Relaxed point defects in Sc2IrO6 (P42/mnm)

Each is one defect in a periodic cell, named by the atoms that it adds and removes. Nearby atoms may have rearranged, and its site needn't be the most stable one. Unless it was free, the lattice is the bulk crystal's, which may come from another functional.

One interstitial H atom (HIr4O24Sc8, net moment 0.1 μB), relaxed in r2SCAN with the lattice free:
37
Lattice="4.6611 -4.7733 0 4.7093 4.8218 0 0 0 9.387" pbc="T T T"
O 0.989 -0.797 1.438
O 5.644 -0.819 1.434
O 3.689 0.856 1.446
O 8.403 0.887 1.42
Sc 6.964 -2.385 1.64
Sc 7.014 2.422 1.572
Sc 4.665 0.022 3.115
Sc 9.347 0.035 3.128
O 6.038 -3.244 3.241
O 3.256 -1.529 3.241
O 6.077 1.56 3.237
O 3.282 3.278 3.232
Ir 6.996 -2.366 4.685
O 1.004 -0.974 4.685
O 5.694 -0.95 4.685
O 3.636 0.989 4.685
O 8.323 1.002 4.685
Ir 7.024 2.429 4.685
O 6.038 -3.244 6.128
O 3.256 -1.529 6.128
O 6.077 1.56 6.133
O 3.282 3.278 6.138
Sc 9.347 0.035 6.241
Sc 4.665 0.022 6.254
Sc 6.964 -2.385 7.729
Sc 7.014 2.422 7.797
O 0.989 -0.797 7.932
O 5.644 -0.819 7.935
O 3.689 0.856 7.923
O 8.403 0.887 7.95
Ir 4.741 -4.678 9.378
O 5.949 -3.249 9.378
O 3.39 -1.448 9.378
Ir 4.644 -0.006 9.378
O 5.872 1.539 9.378
H 4.325 2.574 9.378
O 3.584 3.227 9.378

One Sc vacancy (Ir8O48Sc15, net moment 3.2 μB), relaxed in r2SCAN:
71
Lattice="9.481 0.0009 0 -4.74 4.74 -9.3506 0.0019 18.962 -18.7012" pbc="T T T"
O 0.914 22.79 -26.62
O -3.764 22.859 -26.594
O -3.277 20.439 -24.795
O -0.999 19.961 -23.362
O 3.737 19.968 -23.394
Ir 2.372 21.333 -23.427
O 1.476 20.436 -21.972
O 6.212 20.431 -21.934
Sc 0.035 18.995 -21.789
Sc 4.746 18.959 -21.817
Sc 2.372 16.592 -20.248
O 0.937 18.088 -20.119
O 5.629 18.076 -20.105
O 1.355 15.613 -18.693
O 3.388 17.572 -18.693
Ir 4.77 18.935 -18.732
O 5.992 15.472 -18.603
O 8.233 17.713 -18.603
O 0.909 13.314 -17.277
O -0.911 15.134 -17.27
O -3.896 13.247 -17.243
O 3.768 15.066 -17.243
Sc 7.112 16.592 -17.227
Sc 2.372 16.592 -17.133
Sc 0.025 14.198 -15.604
Sc 4.724 14.205 -15.574
O 6.21 15.69 -15.505
O -3.263 10.943 -15.444
O 1.488 10.968 -15.437
O 3.255 12.735 -15.437
O -1.476 12.76 -15.444
O -0.998 10.481 -14.011
O 3.751 10.472 -14.017
Ir 2.371 11.852 -13.957
Ir 7.112 11.852 -14.016
O 0.992 13.231 -14.017
O 5.741 13.222 -14.011
O 1.423 10.903 -12.779
O 3.32 12.8 -12.779
O 6.21 10.951 -12.583
O 8.014 12.753 -12.583
Sc 4.738 9.485 -12.466
Sc -0.032 9.448 -12.439
Sc -2.37 7.111 -10.951
Sc 2.371 7.111 -10.897
O 0.875 8.546 -10.768
O 5.658 8.565 -10.789
O 3.855 10.368 -10.754
O 8.547 10.356 -10.768
O -3.375 6.105 -9.358
O -1.364 8.116 -9.358
Ir 4.714 9.509 -9.381
Ir 4.763 4.763 -9.33
O 1.391 6.094 -9.343
O 3.35 8.128 -9.343
Ir 9.46 9.46 -9.33
O -0.907 5.648 -7.927
O 3.897 5.715 -7.892
Sc 2.371 7.111 -7.782
Sc 7.111 7.111 -7.754
Sc -0.024 4.765 -6.253
O 3.273 3.273 -6.154
Sc 4.758 4.758 -6.224
O -1.462 3.263 -6.094
Ir 7.111 2.371 -4.665
O 1.006 3.735 -4.693
O 5.741 3.742 -4.661
O 3.267 3.267 -3.27
O 8.012 3.273 -3.233
O 3.824 0.917 -1.438
O 8.607 0.936 -1.418
